Relaxed structures from a DFT study of these cases:
- bis(tert-butylimido)bis(dimethylamido)molybdenum adsorbed on a full inhibitor layer of acetylacetone (enol) (bound by Hacac → C5H7O2* + ½ H2; 3.4 per nm²) on bare TiN(100)
- the reaction Mo(NtBu)2(NMe2)2 → Mo(NtBu)2(NMe2)* + NMe2* (Mo(NtBu)2(NMe2)2 = bis(tert-butylimido)bis(dimethylamido)molybdenum) at a full inhibitor layer of acetylacetone (enol) (bound by Hacac → C5H7O2* + ½ H2; 3.4 per nm²) on bare TiN(100)
- the reaction [C5H7O2]* + Mo(NtBu)2(NMe2)2 → NMe2* + [C5H7O2]Mo(NtBu)2(NMe2)* (Mo(NtBu)2(NMe2)2 = bis(tert-butylimido)bis(dimethylamido)molybdenum) at a full inhibitor layer of acetylacetone (enol) (bound by Hacac → C5H7O2* + ½ H2; 3.4 per nm²) on bare TiN(100)
- bis(tert-butylimido)bis(dimethylamido)molybdenum adsorbed on a full inhibitor layer of acetylacetone (enol) (bound by Hacac → C5H7O2* + ½ H2; 3.4 per nm²), less one molecule per cell, on bare TiN(100)
- the reaction Mo(NtBu)2(NMe2)2 → Mo(NtBu)2(NMe2)* + NMe2* (Mo(NtBu)2(NMe2)2 = bis(tert-butylimido)bis(dimethylamido)molybdenum) at a full inhibitor layer of acetylacetone (enol) (bound by Hacac → C5H7O2* + ½ H2; 3.4 per nm²), less one molecule per cell, on bare TiN(100)
- the reaction [C5H7O2]* + Mo(NtBu)2(NMe2)2 → NMe2* + [C5H7O2]Mo(NtBu)2(NMe2)* (Mo(NtBu)2(NMe2)2 = bis(tert-butylimido)bis(dimethylamido)molybdenum) at a full inhibitor layer of acetylacetone (enol) (bound by Hacac → C5H7O2* + ½ H2; 3.4 per nm²), less one molecule per cell, on bare TiN(100)

They can include metastable forms and reference structures, such as a clean host or a free molecule. Learned potentials proposed many of the starting structures, and made any amorphous part.

A slab (C37H65MoN84O10Ti80), relaxed in r2SCAN+rVV10 with the first 80 atoms held:
277
Lattice="13.3585 0 0 0 13.3585 0 0 0 30" pbc="T T F"
N 0 0 6
N 6.679 0 6
Ti 4.676 0.668 6
Ti 11.355 0.668 6
N 2.672 1.336 6
N 9.351 1.336 6
Ti 0.668 2.004 6
Ti 7.347 2.004 6
N 5.343 2.672 6
N 12.023 2.672 6
Ti 3.34 3.34 6
Ti 10.019 3.34 6
N 1.336 4.008 6
N 8.015 4.008 6
Ti 6.011 4.676 6
Ti 12.691 4.676 6
N 4.008 5.343 6
N 10.687 5.343 6
Ti 2.004 6.011 6
Ti 8.683 6.011 6
N 0 6.679 6
N 6.679 6.679 6
Ti 4.676 7.347 6
Ti 11.355 7.347 6
N 2.672 8.015 6
N 9.351 8.015 6
Ti 0.668 8.683 6
Ti 7.347 8.683 6
N 5.343 9.351 6
N 12.023 9.351 6
Ti 3.34 10.019 6
Ti 10.019 10.019 6
N 1.336 10.687 6
N 8.015 10.687 6
Ti 6.011 11.355 6
Ti 12.691 11.355 6
N 4.008 12.023 6
N 10.687 12.023 6
Ti 2.004 12.691 6
Ti 8.683 12.691 6
Ti 0 0 8.112
Ti 6.679 0 8.112
N 4.676 0.668 8.112
N 11.355 0.668 8.112
Ti 2.672 1.336 8.112
Ti 9.351 1.336 8.112
N 0.668 2.004 8.112
N 7.347 2.004 8.112
Ti 5.343 2.672 8.112
Ti 12.023 2.672 8.112
N 3.34 3.34 8.112
N 10.019 3.34 8.112
Ti 1.336 4.008 8.112
Ti 8.015 4.008 8.112
N 6.011 4.676 8.112
N 12.691 4.676 8.112
Ti 4.008 5.343 8.112
Ti 10.687 5.343 8.112
N 2.004 6.011 8.112
N 8.683 6.011 8.112
Ti 0 6.679 8.112
Ti 6.679 6.679 8.112
N 4.676 7.347 8.112
N 11.355 7.347 8.112
Ti 2.672 8.015 8.112
Ti 9.351 8.015 8.112
N 0.668 8.683 8.112
N 7.347 8.683 8.112
Ti 5.343 9.351 8.112
Ti 12.023 9.351 8.112
N 3.34 10.019 8.112
N 10.019 10.019 8.112
Ti 1.336 10.687 8.112
Ti 8.015 10.687 8.112
N 6.011 11.355 8.112
N 12.691 11.355 8.112
Ti 4.008 12.023 8.112
Ti 10.687 12.023 8.112
N 2.004 12.691 8.112
N 8.683 12.691 8.112
N 0.001 0 10.247
N 6.679 0.005 10.238
Ti 11.324 0.649 10.224
Ti 4.643 0.661 10.213
Ti 0.696 2.006 10.232
Ti 7.375 2.015 10.229
N 5.343 2.675 10.235
N 12.022 2.668 10.238
Ti 3.307 3.339 10.229
Ti 9.989 3.336 10.231
Ti 6.045 4.693 10.221
Ti 12.723 4.68 10.223
N 4.005 5.342 10.242
N 10.689 5.34 10.242
Ti 1.973 6.02 10.231
Ti 8.657 5.998 10.219
Ti 11.378 7.342 10.229
Ti 4.668 7.352 10.231
N 9.358 8.015 10.236
Ti 0.687 8.674 10.232
Ti 7.343 8.657 10.208
N 5.336 9.352 10.237
N 12.029 9.351 10.242
Ti 3.314 10.028 10.23
Ti 10.027 10.046 10.21
N 8.009 10.688 10.234
Ti 5.989 11.36 10.22
Ti 12.697 11.35 10.239
Ti 2.026 12.677 10.233
Ti 8.71 12.703 10.214
N 2.671 1.332 10.262
N 9.353 1.338 10.257
N 1.334 4.008 10.268
N 8.014 4.007 10.269
N 6.671 6.682 10.254
N 13.356 6.683 10.264
N 2.674 8.014 10.266
N 1.331 10.686 10.275
N 4.009 12.017 10.26
N 10.696 12.021 10.26
Ti 5.351 2.672 12.205
Ti 12.025 2.667 12.211
Ti 4.008 5.353 12.218
Ti 10.685 5.351 12.221
Ti 9.35 8.023 12.215
Ti 5.346 9.35 12.221
Ti 12.017 9.357 12.23
Ti 8.017 10.686 12.208
Ti 0.001 13.344 12.23
Ti 6.683 13.355 12.216
N 4.704 0.673 12.298
N 11.377 0.67 12.322
N 3.357 3.346 12.337
N 10.032 3.35 12.341
N 5.985 4.675 12.325
N 12.664 4.667 12.325
N 2.017 6.001 12.307
N 8.702 6.023 12.317
N 4.678 7.349 12.328
N 0.654 8.691 12.307
N 7.355 8.709 12.335
N 3.356 10.014 12.31
N 10.008 10.005 12.339
N 6.038 11.35 12.342
N 1.993 12.693 12.325
N 8.659 12.679 12.321
Ti 2.67 1.342 12.384
Ti 9.336 1.344 12.382
N 0.653 1.986 12.357
N 7.328 1.992 12.357
Ti 1.332 4.008 12.429
Ti 8.005 4.021 12.431
Ti 6.689 6.688 12.399
Ti 13.353 6.674 12.417
N 11.331 7.358 12.36
Ti 2.666 8.014 12.423
Ti 1.337 10.676 12.447
N 12.692 11.356 12.353
Ti 4.004 12.027 12.389
Ti 10.663 12.026 12.405
O 2.981 1.217 14.396
O 9.568 1.197 14.377
O 1.214 4.035 14.403
O 7.844 4.106 14.418
O 0.014 6.669 14.379
O 6.751 6.749 14.359
O 2.684 7.994 14.377
O 1.453 10.617 14.422
O 10.647 11.922 14.428
O 4.173 11.989 14.396
H 11.86 3.08 14.825
H 5.152 3.263 14.852
H 9.212 6.112 14.939
C 3.978 1.481 15.134
H 10.158 3.51 15.055
H 8.924 8.496 15.12
C 10.539 1.416 15.164
H 3.436 3.559 15.157
H 10.953 6.248 15.261
C 4.866 12.509 15.325
C 10.947 2.844 15.393
C 4.279 2.928 15.431
H 10.656 8.731 15.428
H 6.433 11.07 15.352
C 11.187 12.395 15.476
C 0.789 4.073 15.603
C 7.41 4.17 15.614
C 0.028 6.463 15.626
C 6.635 6.55 15.606
C 2.82 8.254 15.611
C 2.009 10.632 15.568
H 1.987 12.759 15.642
C 4.833 0.505 15.677
C 9.965 6.153 15.737
C 11.24 0.395 15.815
H 0.645 1.948 15.761
H 7.449 2.047 15.815
H 12.585 10.83 15.818
H 5.522 8.347 15.892
C 9.692 8.518 15.914
H 13.166 8.559 15.943
H 4.016 6.522 16.008
C 5.771 11.567 16.069
C 0.277 5.214 16.223
C 6.853 5.308 16.216
C 2.605 9.518 16.178
H 9.937 5.219 16.29
C 1.932 11.922 16.338
H 5.546 0.837 16.421
C 0.91 2.797 16.396
C 7.593 2.928 16.442
H 11.206 3.037 16.436
C 6.282 7.763 16.417
C 11.837 11.396 16.382
H 4.556 3.076 16.476
C 3.215 7.094 16.483
C 13.086 7.636 16.517
H 7.17 8.391 16.516
H 5.158 10.781 16.52
H 11.894 0.678 16.632
H 2.365 6.413 16.574
N 9.708 7.264 16.632
H 9.449 9.354 16.574
H 1.946 2.64 16.705
H 11.09 10.684 16.731
H 8.621 2.889 16.809
H 6.365 12.062 16.835
H 12.076 7.552 16.932
H 0.983 11.982 16.876
H 2.736 12.003 17.07
H 2.882 9.635 17.219
H 12.297 11.864 17.248
H 0.285 2.81 17.288
H 6.928 2.904 17.306
H 0.099 5.153 17.29
H 6.638 5.239 17.275
H 5.94 7.51 17.416
H 0.42 7.68 17.36
H 3.523 7.408 17.479
H 9.895 2.781 18.57
H 12.071 3.968 18.569
Mo 9.602 7.104 18.602
H 12.708 9.864 18.649
N 9.91 5.444 19.079
H 6.412 9.091 19.145
H 8.111 9.59 19.107
N 7.807 7.521 19.312
H 11.382 10.836 19.303
N 10.679 8.266 19.366
H 5.865 6.717 19.496
C 9.706 3.088 19.6
C 11.934 4.219 19.622
C 7.41 8.89 19.563
C 12.186 10.147 19.565
H 8.63 3.21 19.731
H 7.196 5.558 19.701
H 13.253 7.603 19.691
H 12.478 5.141 19.829
C 10.443 4.394 19.917
C 6.881 6.58 19.901
H 12.355 3.414 20.23
H 12.889 10.664 20.224
H 10.05 2.291 20.263
C 11.615 8.905 20.252
C 12.757 7.946 20.601
H 7.366 9.105 20.642
H 6.81 6.72 20.991
H 12.377 7.075 21.136
H 0.136 8.446 21.232
H 10.053 9.996 21.287
C 10.222 4.765 21.388
C 10.866 9.31 21.529
H 9.156 4.885 21.591
H 10.721 5.706 21.619
H 10.616 3.985 22.043
H 10.44 8.428 22.011
H 11.544 9.803 22.23

A slab (C25H35N80O10Ti80), relaxed in r2SCAN+rVV10 with the first 80 atoms held:
230
Lattice="13.3585 0 0 0 13.3585 0 0 0 25" pbc="T T F"
N 0 0 6
N 6.679 0 6
Ti 4.676 0.668 6
Ti 11.355 0.668 6
N 2.672 1.336 6
N 9.351 1.336 6
Ti 0.668 2.004 6
Ti 7.347 2.004 6
N 5.343 2.672 6
N 12.023 2.672 6
Ti 3.34 3.34 6
Ti 10.019 3.34 6
N 1.336 4.008 6
N 8.015 4.008 6
Ti 6.011 4.676 6
Ti 12.691 4.676 6
N 4.008 5.343 6
N 10.687 5.343 6
Ti 2.004 6.011 6
Ti 8.683 6.011 6
N 0 6.679 6
N 6.679 6.679 6
Ti 4.676 7.347 6
Ti 11.355 7.347 6
N 2.672 8.015 6
N 9.351 8.015 6
Ti 0.668 8.683 6
Ti 7.347 8.683 6
N 5.343 9.351 6
N 12.023 9.351 6
Ti 3.34 10.019 6
Ti 10.019 10.019 6
N 1.336 10.687 6
N 8.015 10.687 6
Ti 6.011 11.355 6
Ti 12.691 11.355 6
N 4.008 12.023 6
N 10.687 12.023 6
Ti 2.004 12.691 6
Ti 8.683 12.691 6
Ti 0 0 8.112
Ti 6.679 0 8.112
N 4.676 0.668 8.112
N 11.355 0.668 8.112
Ti 2.672 1.336 8.112
Ti 9.351 1.336 8.112
N 0.668 2.004 8.112
N 7.347 2.004 8.112
Ti 5.343 2.672 8.112
Ti 12.023 2.672 8.112
N 3.34 3.34 8.112
N 10.019 3.34 8.112
Ti 1.336 4.008 8.112
Ti 8.015 4.008 8.112
N 6.011 4.676 8.112
N 12.691 4.676 8.112
Ti 4.008 5.343 8.112
Ti 10.687 5.343 8.112
N 2.004 6.011 8.112
N 8.683 6.011 8.112
Ti 0 6.679 8.112
Ti 6.679 6.679 8.112
N 4.676 7.347 8.112
N 11.355 7.347 8.112
Ti 2.672 8.015 8.112
Ti 9.351 8.015 8.112
N 0.668 8.683 8.112
N 7.347 8.683 8.112
Ti 5.343 9.351 8.112
Ti 12.023 9.351 8.112
N 3.34 10.019 8.112
N 10.019 10.019 8.112
Ti 1.336 10.687 8.112
Ti 8.015 10.687 8.112
N 6.011 11.355 8.112
N 12.691 11.355 8.112
Ti 4.008 12.023 8.112
Ti 10.687 12.023 8.112
N 2.004 12.691 8.112
N 8.683 12.691 8.112
N 0.001 0.002 10.246
N 6.678 0.005 10.24
Ti 11.324 0.65 10.224
Ti 4.644 0.662 10.215
Ti 0.697 2.008 10.235
Ti 7.376 2.013 10.23
N 5.344 2.675 10.236
N 12.024 2.669 10.239
Ti 3.308 3.34 10.229
Ti 9.989 3.333 10.232
Ti 6.046 4.691 10.225
Ti 12.726 4.681 10.223
N 4.007 5.342 10.243
N 10.688 5.338 10.242
Ti 1.976 6.02 10.23
Ti 8.653 5.996 10.22
Ti 11.376 7.341 10.223
Ti 4.67 7.352 10.231
N 9.356 8.013 10.236
Ti 0.685 8.673 10.227
Ti 7.339 8.655 10.208
N 5.336 9.353 10.238
N 12.027 9.35 10.239
Ti 3.315 10.027 10.228
Ti 10.024 10.045 10.207
N 8.007 10.687 10.235
Ti 5.988 11.361 10.222
Ti 12.694 11.352 10.233
Ti 2.027 12.68 10.231
Ti 8.71 12.703 10.215
N 2.672 1.333 10.263
N 9.353 1.337 10.26
N 1.336 4.009 10.27
N 8.015 4.005 10.269
N 6.671 6.681 10.26
N 13.356 6.683 10.263
N 2.674 8.015 10.265
N 1.33 10.687 10.268
N 4.008 12.018 10.26
N 10.695 12.021 10.258
Ti 5.354 2.674 12.208
Ti 12.029 2.668 12.213
Ti 10.685 5.347 12.218
Ti 4.011 5.355 12.219
Ti 9.345 8.018 12.21
Ti 5.346 9.35 12.222
Ti 12.013 9.356 12.225
Ti 8.016 10.685 12.209
Ti 0.001 13.345 12.228
Ti 6.682 13.354 12.22
N 4.703 0.672 12.299
N 11.381 0.669 12.321
N 3.358 3.348 12.336
N 10.038 3.348 12.342
N 5.988 4.674 12.333
N 12.667 4.668 12.328
N 2.019 6.007 12.309
N 8.704 6.021 12.325
N 4.677 7.351 12.332
N 0.65 8.691 12.302
N 7.353 8.707 12.338
N 3.352 10.019 12.3
N 10.005 9.999 12.333
N 6.034 11.35 12.348
N 12.686 11.356 12.341
N 1.991 12.696 12.32
N 8.658 12.677 12.321
Ti 2.67 1.345 12.388
Ti 9.344 1.34 12.39
N 0.655 1.99 12.366
N 7.33 1.99 12.356
Ti 1.336 4.017 12.432
Ti 8.009 4.015 12.433
Ti 0.001 6.682 12.413
Ti 6.684 6.681 12.416
N 11.328 7.357 12.352
Ti 2.666 8.02 12.425
Ti 1.326 10.677 12.431
Ti 3.995 12.025 12.392
Ti 10.665 12.024 12.405
O 3 1.23 14.402
O 9.603 1.178 14.374
O 1.247 4.079 14.422
O 7.895 4.059 14.421
O 6.755 6.728 14.381
O 13.338 6.67 14.369
O 2.671 8.068 14.374
O 1.378 10.628 14.385
O 10.62 11.884 14.413
O 4.114 11.981 14.4
H 11.889 2.948 14.841
H 5.262 3.208 14.821
C 4.013 1.473 15.126
H 3.549 3.571 15.111
C 10.53 1.341 15.225
H 10.246 3.47 15.208
C 4.807 12.474 15.343
C 4.369 2.915 15.396
H 6.251 10.918 15.405
C 11.011 2.743 15.473
C 11.028 12.287 15.545
C 0.767 4.086 15.6
C 13.112 6.385 15.582
C 6.89 6.59 15.634
C 2.729 8.298 15.619
C 1.785 10.626 15.588
C 4.832 0.475 15.682
C 7.61 4.186 15.651
H 0.744 1.96 15.799
H 11.588 7.851 15.848
H 2.166 12.691 15.842
C 11.119 0.276 15.923
H 7.662 2.064 15.892
H 4.095 6.7 16
H 12.203 10.57 16.013
H 5.789 8.36 16.111
C 5.647 11.494 16.111
C 0.083 5.162 16.184
C 2.37 9.516 16.219
C 7.211 5.383 16.266
H 7.53 8.511 16.286
C 1.587 11.91 16.342
H 0.541 12.218 16.28
H 5.557 0.787 16.423
C 0.974 2.834 16.413
H 4.644 3.069 16.442
C 12.457 7.469 16.392
H 11.355 2.889 16.497
C 7.758 2.955 16.512
H 2.439 6.381 16.49
C 3.216 7.153 16.465
C 6.684 7.836 16.453
H 13.162 8.301 16.498
C 11.452 11.201 16.495
H 4.977 10.782 16.603
H 2.025 2.741 16.696
H 10.587 10.564 16.702
H 11.694 0.511 16.81
H 6.288 11.966 16.853
H 8.751 2.928 16.97
H 13.144 5.039 17.218
H 0.37 2.829 17.319
H 7.025 2.943 17.32
H 7.147 5.368 17.347
H 2.559 9.606 17.281
H 12.156 7.132 17.383
H 11.841 11.585 17.437
H 1.887 11.839 17.386
H 3.449 7.451 17.487
H 6.609 7.633 17.52

A slab (C37H65MoN84O10Ti80), relaxed in r2SCAN+rVV10 with the first 80 atoms held:
277
Lattice="13.3585 0 0 0 13.3585 0 0 0 30" pbc="T T F"
N 0 0 6
N 6.679 0 6
Ti 4.676 0.668 6
Ti 11.355 0.668 6
N 2.672 1.336 6
N 9.351 1.336 6
Ti 0.668 2.004 6
Ti 7.347 2.004 6
N 5.343 2.672 6
N 12.023 2.672 6
Ti 3.34 3.34 6
Ti 10.019 3.34 6
N 1.336 4.008 6
N 8.015 4.008 6
Ti 6.011 4.676 6
Ti 12.691 4.676 6
N 4.008 5.343 6
N 10.687 5.343 6
Ti 2.004 6.011 6
Ti 8.683 6.011 6
N 0 6.679 6
N 6.679 6.679 6
Ti 4.676 7.347 6
Ti 11.355 7.347 6
N 2.672 8.015 6
N 9.351 8.015 6
Ti 0.668 8.683 6
Ti 7.347 8.683 6
N 5.343 9.351 6
N 12.023 9.351 6
Ti 3.34 10.019 6
Ti 10.019 10.019 6
N 1.336 10.687 6
N 8.015 10.687 6
Ti 6.011 11.355 6
Ti 12.691 11.355 6
N 4.008 12.023 6
N 10.687 12.023 6
Ti 2.004 12.691 6
Ti 8.683 12.691 6
Ti 0 0 8.112
Ti 6.679 0 8.112
N 4.676 0.668 8.112
N 11.355 0.668 8.112
Ti 2.672 1.336 8.112
Ti 9.351 1.336 8.112
N 0.668 2.004 8.112
N 7.347 2.004 8.112
Ti 5.343 2.672 8.112
Ti 12.023 2.672 8.112
N 3.34 3.34 8.112
N 10.019 3.34 8.112
Ti 1.336 4.008 8.112
Ti 8.015 4.008 8.112
N 6.011 4.676 8.112
N 12.691 4.676 8.112
Ti 4.008 5.343 8.112
Ti 10.687 5.343 8.112
N 2.004 6.011 8.112
N 8.683 6.011 8.112
Ti 0 6.679 8.112
Ti 6.679 6.679 8.112
N 4.676 7.347 8.112
N 11.355 7.347 8.112
Ti 2.672 8.015 8.112
Ti 9.351 8.015 8.112
N 0.668 8.683 8.112
N 7.347 8.683 8.112
Ti 5.343 9.351 8.112
Ti 12.023 9.351 8.112
N 3.34 10.019 8.112
N 10.019 10.019 8.112
Ti 1.336 10.687 8.112
Ti 8.015 10.687 8.112
N 6.011 11.355 8.112
N 12.691 11.355 8.112
Ti 4.008 12.023 8.112
Ti 10.687 12.023 8.112
N 2.004 12.691 8.112
N 8.683 12.691 8.112
N -0.001 0.001 10.244
N 6.678 0.002 10.241
Ti 4.641 0.659 10.222
Ti 11.321 0.657 10.223
Ti 0.698 2.003 10.228
Ti 7.377 2.004 10.225
N 5.343 2.675 10.239
N 12.022 2.672 10.239
Ti 3.306 3.337 10.234
Ti 9.985 3.33 10.23
Ti 6.05 4.692 10.218
Ti 12.727 4.687 10.22
N 4.01 5.341 10.241
N 10.689 5.338 10.245
Ti 1.982 6.021 10.224
Ti 8.67 6.034 10.23
Ti 4.67 7.354 10.23
Ti 11.345 7.352 10.226
N 9.358 8.015 10.242
Ti 7.379 8.647 10.211
Ti 0.69 8.666 10.227
N 5.346 9.35 10.24
N 12.029 9.35 10.239
Ti 3.313 10.034 10.224
Ti 10.014 10.016 10.213
N 8.009 10.689 10.238
Ti 5.99 11.358 10.224
Ti 12.691 11.352 10.233
Ti 2.028 12.681 10.229
Ti 8.716 12.705 10.223
N 2.672 1.333 10.27
N 9.353 1.337 10.268
N 1.335 4.01 10.26
N 8.017 4.015 10.261
N 6.673 6.682 10.261
N 13.351 6.685 10.265
N 2.677 8.016 10.26
N 1.328 10.686 10.265
N 4.01 12.019 10.259
N 10.693 12.016 10.264
Ti 5.337 2.675 12.208
Ti 12.017 2.672 12.209
Ti 4.006 5.352 12.221
Ti 10.685 5.35 12.223
Ti 5.34 9.35 12.22
Ti 12.023 9.354 12.225
Ti 8.016 10.68 12.215
Ti 13.355 13.346 12.222
Ti 6.679 13.353 12.216
N 4.7 0.676 12.327
N 11.377 0.672 12.332
N 0.652 1.993 12.338
N 7.33 1.995 12.335
N 5.986 4.672 12.311
N 12.664 4.67 12.314
N 2.021 6.007 12.302
N 8.702 6.019 12.31
N 4.677 7.348 12.325
N 11.35 7.346 12.325
N 0.656 8.684 12.293
N 7.343 8.702 12.307
N 3.357 10.014 12.298
N 10.015 10.014 12.302
N 12.689 11.353 12.336
N 1.989 12.694 12.311
N 8.661 12.679 12.328
Ti 2.674 1.327 12.426
Ti 9.352 1.328 12.431
N 3.358 3.35 12.364
N 10.036 3.356 12.355
Ti 1.342 3.998 12.399
Ti 8.018 3.999 12.394
Ti 0.019 6.673 12.417
Ti 6.682 6.682 12.405
Ti 2.679 8.022 12.419
Ti 1.333 10.68 12.432
N 6.035 11.344 12.353
Ti 4.003 12.018 12.401
Ti 10.68 12.029 12.427
Ti 9.375 8.029 12.544
O 7.778 4.143 14.347
O 2.787 1.261 14.435
O 9.474 1.281 14.409
O 1.097 4.136 14.367
O 13.347 6.741 14.396
O 6.581 6.785 14.421
O 2.667 8.06 14.361
O 1.367 10.615 14.373
O 4.052 12.044 14.367
O 10.637 11.985 14.387
N 9.31 8.083 14.472
H 8.882 10.119 14.729
H 5.657 2.233 14.931
H 12.29 2.254 14.931
H 10.461 6.391 14.912
H 7.495 9.03 15.022
C 8.584 9.139 15.134
C 0.197 3.949 15.249
C 6.884 3.945 15.233
H 8.746 6.178 15.242
H 0.609 1.843 15.276
H 7.334 1.848 15.277
C 9.563 6.907 15.277
C 6.524 2.525 15.539
C 13.163 2.527 15.542
C 12.954 6.347 15.538
H 6.249 11.192 15.472
C 4.525 12.435 15.478
C 3.393 1.315 15.553
C 9.948 1.261 15.592
C 6.306 6.347 15.577
C 2.544 8.205 15.614
C 1.669 10.555 15.607
C 10.779 12.245 15.625
H 3.324 3.442 15.717
H 10.044 3.393 15.721
C 6.25 4.98 15.919
C 12.929 4.997 15.932
H 1.8 12.648 15.874
H 11.88 8.14 15.953
H 11.975 10.508 15.961
C 4.214 0.303 16.073
H 3.664 6.446 16.07
C 10.517 0.138 16.204
H 8.808 9.158 16.215
C 2.188 9.414 16.234
C 5.454 11.48 16.167
H 1.94 6.289 16.3
H 9.738 7.181 16.327
H 5.517 8.226 16.266
C 9.855 2.542 16.379
C 3.2 2.569 16.362
C 2.783 6.974 16.438
H 4.903 10.568 16.419
C 1.375 11.794 16.401
H 0.296 11.954 16.448
C 12.506 7.417 16.481
C 11.244 11.12 16.493
H 6.218 2.392 16.577
H 12.853 2.389 16.578
H 2.177 2.607 16.744
C 6.06 7.362 16.656
H 10.403 10.451 16.737
H 8.846 2.674 16.779
H 5.73 4.723 16.834
H 12.373 4.754 16.829
H 0.03 7.963 16.831
H 4.662 0.497 17.039
H 7.033 7.709 17.022
H 5.896 11.898 17.069
H 10.786 0.245 17.247
H 3.884 2.623 17.208
H 10.549 2.553 17.217
H 11.966 7.032 17.344
H 2.267 9.449 17.314
H 11.655 11.458 17.442
H 1.773 11.75 17.414
H 5.53 6.933 17.505
H 2.888 7.191 17.501
H 10.358 5.129 17.935
H 7.868 5.082 18.13
H 0.184 9.883 18.48
H 7.864 12.129 18.647
H 6.131 10.301 18.768
C 10.453 5.085 19.023
Mo 9.629 8.808 19.084
C 7.96 5.026 19.217
N 8.18 10.133 19.248
H 9.494 11.768 19.239
H 10.533 4.037 19.325
H 11.365 5.608 19.315
N 9.156 7.122 19.254
H 13.295 7.501 19.351
H 6.638 8.729 19.419
C 8.436 11.553 19.389
H 7.983 3.973 19.513
C 6.789 9.805 19.494
C 0.085 10.231 19.51
H 13.034 11.243 19.492
N 11.245 9.254 19.622
H 7.079 5.494 19.662
C 9.233 5.747 19.673
H 1.078 10.266 19.966
C 12.516 9.293 20.291
C 13.136 7.894 20.357
H 8.145 11.913 20.386
H 6.48 10.132 20.497
H 12.468 7.215 20.89
H 0.739 7.918 20.878
C 9.354 5.698 21.198
H 9.405 4.664 21.55
H 10.254 6.226 21.519
H 8.493 6.184 21.659
C 12.297 9.831 21.709
H 11.848 10.825 21.668
H 11.62 9.173 22.256
H 13.244 9.894 22.251
